Relaxed structures: amorphous Al45B27Si23Ba5 oxide

A learned potential made each cell by melting and quenching, and DFT then relaxed it at 0 K.

A cell of the glass, with its volume free (Al18B10Ba2O62Si9), relaxed in r2SCAN+rVV10:
101
Lattice="10.8304 0 0 0 10.8304 0 0 0 10.8304" pbc="T T T"
Si 6.025 2.952 0.059
Al 4.043 0.125 0.163
B 8.638 2.933 0.362
Al 2.86 6.529 0.363
O 2.127 4.928 0.489
B 5.107 6.826 0.82
O 10.537 9.88 0.798
O 2.521 9.972 0.807
O 7.452 10.334 0.911
B 2.181 3.782 0.985
O 8.465 3.731 1.501
O 4.649 5.726 1.508
O 5.825 7.833 1.459
O 2.222 2.693 1.602
O 6.08 3.335 1.634
O 8.51 7.913 1.577
O 4.431 0.591 1.805
B 7.223 3.919 2.082
O 2.732 7.235 2.093
Si 7.943 9.349 2.098
Al 2.39 8.952 2.263
Si 10.559 10.262 2.348
O 0.404 0.833 2.593
B 5.858 8.028 2.837
Al 3.98 6.236 3.049
O 0.711 9.009 3.009
O 9.08 10.103 2.992
Al 1.358 2.188 3.111
O 7.158 4.78 3.164
Si 4.022 0.384 3.301
O 6.743 9.058 3.256
O 0.524 3.833 3.467
O 3.392 9.66 3.549
Ba 9.558 5.994 3.613
O 5.136 7.345 3.706
O 2.813 1.362 3.89
O 3.638 4.991 4.14
O 5.25 0.329 4.351
B 7.299 4.163 4.418
O 7.783 2.908 4.472
B 0.157 3.38 4.718
Al 0.686 8.759 4.806
O 0.709 2.124 4.925
O 4.964 2.807 5.015
O 9.912 8.307 5.226
Al 6.386 9.883 5.238
Si 4.008 4.026 5.347
O 1.57 10.137 5.276
O 1.845 7.54 5.387
O 10.054 3.958 5.522
O 7.256 5.011 5.494
Al 1.858 1.034 5.635
Al 3.351 9.572 5.562
O 4.974 9.026 5.844
Al 5.025 1.326 5.949
O 7.765 9.002 5.915
Al 8.723 2.824 5.951
B 9.092 9.044 6.097
O 2.655 3.645 6.183
O 6.588 0.511 6.309
O 9.388 1.307 6.342
O 3.425 0.479 6.362
O 4.812 4.715 6.711
Al 6.563 4.506 7.032
Si 2.02 7.434 7.014
O 9.755 9.756 7.124
O 0.997 0.681 7.306
O 7.539 3.014 7.311
O 2.773 8.916 7.315
Si 10.163 0.476 7.442
Al 3.189 4.546 7.63
O 2.939 6.271 7.587
O 5.155 1.949 7.729
Al 6.872 1.381 7.814
O 0.61 7.42 7.792
Ba 5.441 7.935 8.107
Al 2.173 10.422 8.128
O 6.874 5.651 8.319
O 9.786 1.128 8.895
Al 3.929 2.05 8.968
O 3.055 3.513 8.963
O 7.169 0.274 9.084
O 0.959 9.547 9.221
O 3.163 0.45 9.32
Si 0.505 7.9 9.358
B 6.787 5.294 9.644
O 7.395 8.588 9.786
O 5.89 4.249 9.918
O 9.921 7.502 9.923
B 10.452 1.7 9.964
Si 6.835 10.041 10.232
O 0.846 1.287 10.322
O 1.689 7.349 10.267
O 5.229 9.891 10.324
O 4.852 1.912 10.499
O 4.437 7.029 10.47
O 7.539 2.418 10.563
O 7.46 5.932 10.625
O 9.888 2.704 10.745
Al 8.375 7.452 10.668
Al 1.062 10.47 10.744

A cell of the glass, with its volume free (Al17B11Ba2O62Si9), relaxed in r2SCAN+rVV10:
101
Lattice="10.8725 0 0 0 10.8725 0 0 0 10.8725" pbc="T T T"
B 7.075 1.628 0.073
B 9.429 4.54 0.148
O 4.371 4.005 0.236
O 10.803 4.684 0.317
O 0.443 7.714 0.447
Si 9.926 8.581 0.404
O 3.595 8.22 0.476
O 6.439 2.833 0.576
Al 3.676 10.011 0.663
O 0.295 1.409 0.841
O 7.586 0.794 0.949
O 9.001 3.548 1.04
O 1.953 10.055 1.106
O 2.154 6.179 1.188
O 8.712 7.739 1.202
Al 0.175 3.088 1.299
O 1.989 3.45 1.344
Al 1.959 7.982 1.376
O 10.272 9.842 1.391
Si 0.598 0.037 1.585
Al 7.5 3.531 1.921
O 4.818 10.242 1.888
Al 2.559 4.854 2.242
O 7.537 9.685 2.446
O 6.596 4.843 2.519
O 6.376 7.516 2.592
Si 7.897 8.167 2.551
Al 7.646 0.513 2.818
O 10.708 3.141 3.003
O 7.277 2.308 3.093
O 4.008 4.919 3.139
O 0.829 0.241 3.228
O 1.782 8.297 3.182
O 9.614 5.565 3.438
O 1.329 5.236 3.549
O 4.28 2.01 3.555
Al 4.92 10.283 3.592
O 9.121 0.569 3.677
Si 5.492 4.966 3.666
Si 10.755 4.466 3.827
B 5.752 7.515 3.793
O 8.668 7.696 3.904
Al 5.895 2.122 4.139
B 9.638 6.77 4.135
O 3.262 10.835 4.144
O 6.249 0.388 4.183
B 3.219 1.423 4.162
Al 1.414 6.895 4.227
O 5.197 8.634 4.419
Al 1.721 9.774 4.386
Si 10.437 0.308 4.455
O 5.681 6.363 4.533
O 2.27 2.107 4.787
O 5.838 3.826 4.876
O 10.702 6.987 4.969
O 10.863 9.708 4.973
O 2.815 6.947 5.184
O 10.786 4.023 5.433
O 8.465 4.501 5.617
O 10.707 1.323 5.674
Al 1.03 2.531 5.901
O 2.211 9.442 6.1
Al 5.07 8.304 6.247
Al 6.907 4.212 6.297
B 9.615 4.259 6.282
B 2.955 6.521 6.437
O 6.649 7.991 6.915
O 4.447 9.776 6.872
B 3.113 10.035 6.933
O 4.141 6.96 7.041
O 6.882 2.699 7.124
O 2.004 5.754 7.053
O 1.735 3.113 7.341
B 7.284 6.863 7.282
O 6.482 5.635 7.356
O 9.782 4.247 7.596
Ba 10.784 8.6 7.559
O 8.558 6.804 7.678
O 2.635 0.018 7.93
Si 2.365 4.425 7.975
O 3.98 4.462 7.987
O 4.814 1.517 8.188
Al 4.913 5.882 8.294
Si 6.173 2.316 8.487
Al 9.47 5.619 8.639
Si 3.626 0.759 9.005
O 0.035 6.443 9.022
O 5.96 3.711 9.348
O 7.005 1.38 9.588
O 1.942 4.49 9.58
O 2.561 7.024 9.594
O 4.956 6.985 9.701
O 2.865 1.801 9.948
O 9.353 9.014 9.861
O 4.298 10.523 9.997
O 8.648 5.109 10.104
B 3.704 7.374 10.183
Al 1.141 6.087 10.352
Ba 6.807 9.34 10.414
B 5.533 3.597 10.641
Al 2.798 3.352 10.656

A cell of the glass, with its volume free (Al18B10Ba2O62Si9), relaxed in r2SCAN+rVV10:
101
Lattice="10.9335 0 0 0 10.9335 0 0 0 10.9335" pbc="T T T"
O 3.832 2.654 0.107
Al 1.105 8.357 0.134
Al 7.312 3.127 0.195
Si 7.365 9.73 0.158
O 6.833 8.221 0.348
Al 4.817 0.87 0.399
O 5.875 4.193 0.525
O 9.553 6.624 0.546
O 0.017 9.569 0.509
O 6.32 10.807 0.769
O 1.424 3.082 0.935
O 9.655 4.325 1.12
B 5.623 5.467 1.065
O 3.399 0.043 1.174
O 8.561 10.201 1.158
Al 10.354 2.664 1.281
O 4.371 5.87 1.294
O 8.146 2.202 1.402
B 9.883 5.606 1.427
O 1.43 7.24 1.401
O 6.743 6.15 1.466
B 6.971 7.51 1.53
O 10.549 0.976 1.607
Si 10.148 10.402 1.566
Al 7.07 0.962 2.072
O 5.44 1.651 2.201
B 1.007 6.29 2.252
Al 1.941 3.346 2.634
O 10.588 6.032 2.564
O 7.368 8.13 2.647
Si 2.849 0.022 2.67
O 1.899 5.388 2.796
Al 3.684 5.552 2.852
O 1.479 10.185 2.879
O 0.209 3.121 3.013
O 3.64 3.794 3.035
O 9.929 9.656 3.091
O 2.676 1.605 3.166
Al 4.359 2.244 3.432
Al 8.175 9.387 3.513
O 7.62 0.185 3.583
O 3.951 10.333 3.724
O 4.478 6.436 4.106
Al 0.446 9.639 4.108
B 10.478 2.888 4.204
O 9.824 1.741 4.382
O 0.926 8.036 4.65
B 4.136 9.468 4.781
O 5.602 4.523 4.868
B 5.489 5.905 4.856
Al 8.278 1.225 4.95
O 4.858 2.035 5.084
O 8.249 8.659 5.08
O 7.384 2.657 5.249
O 10.603 3.861 5.181
O 5.377 9.374 5.33
O 3.071 8.819 5.381
O 6.412 6.608 5.546
Si 5.919 3.148 5.612
Ba 9.914 6.553 5.554
B 1.87 8.246 5.668
O 0.284 10.467 5.679
Al 6.674 8.293 5.799
O 8.374 0.313 6.416
Al 0.357 3.484 6.714
Al 1.348 0.317 6.9
O 1.447 7.98 6.928
Al 9.79 10.402 6.881
O 1.281 2.059 7.09
O 1.143 4.954 7.167
O 5.754 3.202 7.259
O 3.683 4.368 7.332
Ba 5.667 0.262 7.532
O 6.804 8.588 7.532
O 9.455 8.85 7.559
O 2.767 10.663 7.637
O 10.083 3.015 7.954
B 4.78 3.863 7.978
O 10.875 0.177 8.108
Si 2.397 4.921 8.199
Si 8.124 8.613 8.436
Al 1.769 7.769 8.597
Al 0.289 1.735 8.82
O 2.688 6.346 8.845
O 8.5 7.21 9.176
O 4.825 4.005 9.318
O 10.182 5.182 9.307
Si 9.572 3.69 9.368
O 1.995 3.808 9.367
Al 2.812 10.675 9.399
O 7.819 9.831 9.533
O 4.435 0.148 9.742
O 8.035 3.712 9.683
O 0.276 7.492 9.654
O 1.797 1.301 9.831
O 2.219 9.024 9.815
Si 9.825 6.639 9.889
O 10.366 2.536 10.269
O 5.979 2.138 10.456
Si 2.284 2.736 10.541
B 5.071 3.27 10.477

A cell of the glass, with its volume free (Al17B11Ba2O62Si9), relaxed in r2SCAN+rVV10:
101
Lattice="10.8909 0 0 0 10.8909 0 0 0 10.8909" pbc="T T T"
B 0.8 0.343 0.182
O 2.296 3.674 0.35
Ba 5.161 2.75 0.745
B 8.244 0.352 0.978
B 8.452 2.889 0.986
O 3.802 5.64 1.035
O 8.863 1.541 1.35
B 2.542 8.407 1.272
O 1.212 8.361 1.391
O 0.492 0.268 1.493
Si 2.517 4.818 1.462
O 7.771 7.486 1.485
Al 10.817 7.149 1.65
O 8.528 10.186 1.715
O 7.534 3.428 1.82
O 1.14 5.635 1.753
O 9.649 5.703 2.249
O 5.87 9.581 2.213
O 3.355 8.81 2.254
Al 10.372 1.294 2.431
O 10.83 2.929 2.38
Al 7.495 9.014 2.416
Al 10.857 4.551 2.683
O 2.822 4.006 2.851
O 5.211 7.131 2.95
O 10.078 8.015 3.035
Si 4.776 8.714 2.994
Al 8.568 6.71 3.223
O 7.031 5.633 3.368
Al 7.24 3.843 3.492
O 5.75 2.986 3.751
B 5.903 6.321 3.766
O 9.765 0.686 3.917
O 7.728 8.164 3.943
O 0.782 4.735 4.331
Si 2.386 4.265 4.393
O 4.651 9.154 4.535
O 7.096 0.542 4.622
O 8.455 3.682 4.692
Al 9.765 8.395 4.734
Si 8.664 0.367 5.024
Al 5.934 1.799 4.994
O 3.245 5.474 4.995
O 9.428 6.578 5.01
O 5.524 6.17 5.092
O 2.592 2.915 5.243
O 4.232 1.131 5.307
Al 10.573 5.379 5.648
O 8.917 9.735 5.555
O 2.16 10.144 5.626
Al 3.849 10.229 5.605
B 4.275 6.04 5.672
B 3.269 1.967 5.929
O 0.312 8.689 6.02
B 0.979 10.009 6.242
O 8.929 1.363 6.336
Al 8.416 3.148 6.348
O 6.514 2.497 6.503
Ba 6.888 8.189 6.472
O 10.227 3.945 6.63
O 0.766 6.219 6.698
O 4.147 6.553 6.936
O 0.397 0.029 7.004
O 4.736 9.935 7.072
O 3.005 1.777 7.254
Si 0.329 7.617 7.348
O 4.618 4.331 7.479
Al 9.912 0.756 7.732
O 7.795 4.259 7.673
Al 6.133 3.577 7.853
B 4.133 5.539 7.924
O 9.674 7.491 7.913
B 5.364 10.658 8.009
Si 10.614 3.721 8.226
B 3.701 1.589 8.407
O 4.916 0.956 8.532
O 9.919 2.313 8.489
O 1.265 8.097 8.539
O 6.545 10.151 8.468
O 1.264 3.653 8.748
O 9.094 10.561 8.779
O 9.906 4.921 9.063
O 3.756 5.816 9.166
Al 9.637 6.62 9.425
Al 8.048 4.338 9.504
Si 7.771 10.192 9.538
O 3.26 2.104 9.583
O 6.372 3.627 9.609
Si 1.81 2.771 9.992
O 7.994 6.144 10.029
O 7.865 8.666 10.067
Al 1.116 8.468 10.253
O 1.059 10.194 10.262
O 0.839 1.624 10.469
Al 4.085 6.72 10.573
O 8.839 3.401 10.744
O 5.684 7.31 10.65
O 10.591 7.315 10.714
O 7.416 0.355 10.753
Si 7.244 7.375 10.847
O 2.919 8.05 10.842

A cell of the glass, with its volume free (Al18B10Ba2O62Si9), relaxed in r2SCAN+rVV10:
101
Lattice="10.9622 0 0 0 10.9622 0 0 0 10.9622" pbc="T T T"
O 10.538 0.93 0.164
Al 10.488 2.613 0.541
O 0.708 6.448 0.627
Si 2.631 2.382 0.911
O 1.209 3.235 0.919
B 3.001 10.706 0.937
O 7.507 8.599 0.951
Si 3.82 4.925 1.225
O 5.329 5.379 1.167
Al 8.666 7.228 1.269
B 0.502 7.628 1.422
O 2.418 0.886 1.526
Al 1.36 5.053 1.535
Al 5.627 9.48 1.597
O 3.686 3.33 1.694
O 10.197 7.936 1.798
O 1.613 8.334 1.802
O 3.836 9.976 1.785
O 4.986 7.916 2.104
O 9.987 2.504 2.169
O 2.855 5.71 2.326
Al 5.894 6.437 2.435
Al 3.239 8.355 2.503
O 7.706 6.394 2.575
O 6.452 10.545 2.684
O 0.34 4.812 2.92
Ba 10.675 10.868 2.966
Si 10.473 3.489 3.325
O 8.258 1.383 3.757
Si 6.865 0.562 3.854
O 5.088 5.981 3.931
O 9.09 4.044 4.008
O 5.936 1.923 4.132
O 0.465 2.505 4.2
O 2.947 8.379 4.213
Al 8.224 5.79 4.272
Al 7.682 2.95 4.446
O 6.829 4.556 4.437
B 5.469 4.862 4.562
O 9.744 9.236 4.558
O 9.988 6.758 4.67
B 9.278 8.042 4.684
O 7.916 7.686 4.817
O 2.913 1.846 4.949
Ba 2.382 5.779 4.999
O 5.359 8.468 5.117
Al 4.549 2.317 5.232
O 4.608 4.063 5.23
O 6.962 10.755 5.332
Si 1.453 2.258 5.502
Si 3.836 8.713 5.556
Al 6.898 8.916 5.627
B 10.006 5.999 5.896
O 8.759 5.41 6.078
O 3.676 10.191 6.123
O 0.616 1.149 6.345
O 7.706 2.715 6.257
O 1.561 3.635 6.339
O 5.255 1.485 6.645
O 0.137 5.791 6.585
Al 6.988 1.117 6.694
O 3.375 7.634 6.697
Al 8.566 4 7.209
O 7.288 8.87 7.297
Al 4.159 0.277 7.371
O 10.127 3.272 7.493
Al 0.638 4.445 7.734
O 9.815 9.409 7.675
Al 0.074 1.811 7.849
O 8.013 0.412 7.878
O 2.808 1.071 8.039
O 1.245 9.542 8.073
Si 8.278 9.797 8.121
B 0.006 9.984 8.063
O 3.774 3.525 8.318
O 2.176 5.289 8.34
B 3.533 4.865 8.387
Al 3.732 7.389 8.396
O 4.459 5.808 8.493
O 8.271 4.831 8.677
O 5.212 10.783 8.69
O 10.727 0.321 8.824
Si 2.759 2.397 8.885
O 1.167 2.836 8.856
O 4.75 8.506 9.224
O 10.891 5.402 9.259
B 5.216 9.713 9.464
O 2.298 7.595 9.553
Al 1.746 9.249 9.74
O 8.151 9.437 9.728
Si 9.327 5.092 9.867
Al 1.516 6.047 9.914
B 10.794 10.941 10.235
O 3.2 2.138 10.409
O 0.204 9.68 10.521
O 2.801 10.302 10.645
O 9.556 3.711 10.658
B 7.296 9.258 10.736
O 8.852 6.285 10.826
O 5.98 9.823 10.765
O 2.732 5.073 10.942

A cell of the glass, with its volume free (Al17B11Ba2O62Si9), relaxed in r2SCAN+rVV10:
101
Lattice="11.4473 0 0 0 11.4473 0 0 0 11.4473" pbc="T T T"
Al 7.043 3.171 0.184
O 6.125 1.314 0.287
Al 4.498 2.049 0.341
Al 6.983 8.621 0.278
Al 1.827 9.786 0.293
O 6.91 10.476 0.633
O 8.531 2.277 0.839
O 0.665 8.606 0.898
O 7.407 4.752 1.03
O 1.124 6.138 0.98
O 8.613 8.771 1.047
Al 1.769 4.541 1.209
O 4.877 5.863 1.264
O 0.409 3.554 1.439
O 5.732 8.339 1.444
O 2.126 10.754 1.701
O 3.653 2.187 1.819
O 9.707 4.959 1.811
Si 8.285 10.178 1.832
B 8.383 5.134 1.91
Si 1.324 7.475 1.852
O 9.308 11.378 1.893
O 4.471 10.781 1.993
Al 4.539 7.309 2.337
Al 9.023 1.595 2.433
O 2.835 7.714 2.372
B 3.216 10.993 2.428
O 2.862 4.34 2.526
Al 5.979 5.137 2.469
Si 10.838 3.948 2.594
Al 5.679 9.743 2.644
B 3.19 3.047 2.77
O 5.982 3.459 2.843
O 7.764 5.82 2.968
O 7.337 10.018 3.103
O 10.189 2.625 3.16
O 0.454 7.482 3.237
O 5.196 6.21 3.643
O 7.807 1.736 3.667
O 5.294 1.081 3.821
O 0.021 4.914 3.766
O 4.934 8.666 3.814
Si 6.346 2.289 3.877
O 3.021 11.309 3.851
O 3.029 2.53 4.045
Si 11.344 6.422 4.349
Si 3.796 1.168 4.446
Si 8.333 6.062 4.575
O 9.775 6.787 4.55
Al 5.595 7.391 4.91
Ba 2.486 8.893 4.866
O 8.524 4.545 5.045
O 7.251 6.993 5.267
O 6.213 2.902 5.462
O 0.774 6.785 5.655
O 4.084 1.271 6.049
Al 7.952 3.336 6.102
O 4.543 7.662 6.242
O 3.892 3.892 6.347
Si 4.858 2.638 6.577
O 8.255 2.023 7.154
O 0.777 4.545 7.321
Al 1.296 6.841 7.333
Al 2.572 4.369 7.375
O 1.729 8.554 7.507
O 7.568 4.405 7.617
O 2.879 6.093 7.646
Al 4.416 7.002 7.832
O 5.573 2.453 7.991
O 9.885 4.686 7.963
B 11.183 5.162 7.957
B 8.591 5.123 8.189
B 2.614 9.183 8.312
Al 7.238 2.702 8.377
O 0.008 6.428 8.497
O 6.008 6.659 8.457
O 2.556 10.501 8.558
O 1.036 0.866 8.819
O 2.997 3.483 8.752
O 3.685 8.38 8.853
O 8.327 6.2 9.018
B 7.078 6.88 9.218
B 1.534 11.134 9.278
B 0.235 1.674 9.63
O 10.406 1.417 9.884
O 7.809 2.97 10.009
Si 2.466 2.933 10.119
O 0.848 2.786 10.163
B 3.583 7.863 10.233
O 3.993 6.568 10.275
O 7.153 7.761 10.275
O 7.854 0.319 10.397
O 1.069 10.551 10.401
O 3.296 1.657 10.623
Al 8.931 1.682 10.625
Ba 10.367 7.191 10.914
O 3.093 8.68 11.148
O 2.746 4.222 11.201
Al 4.319 5.13 11.244
B 6.921 0.244 11.344
O 5.323 3.638 11.285
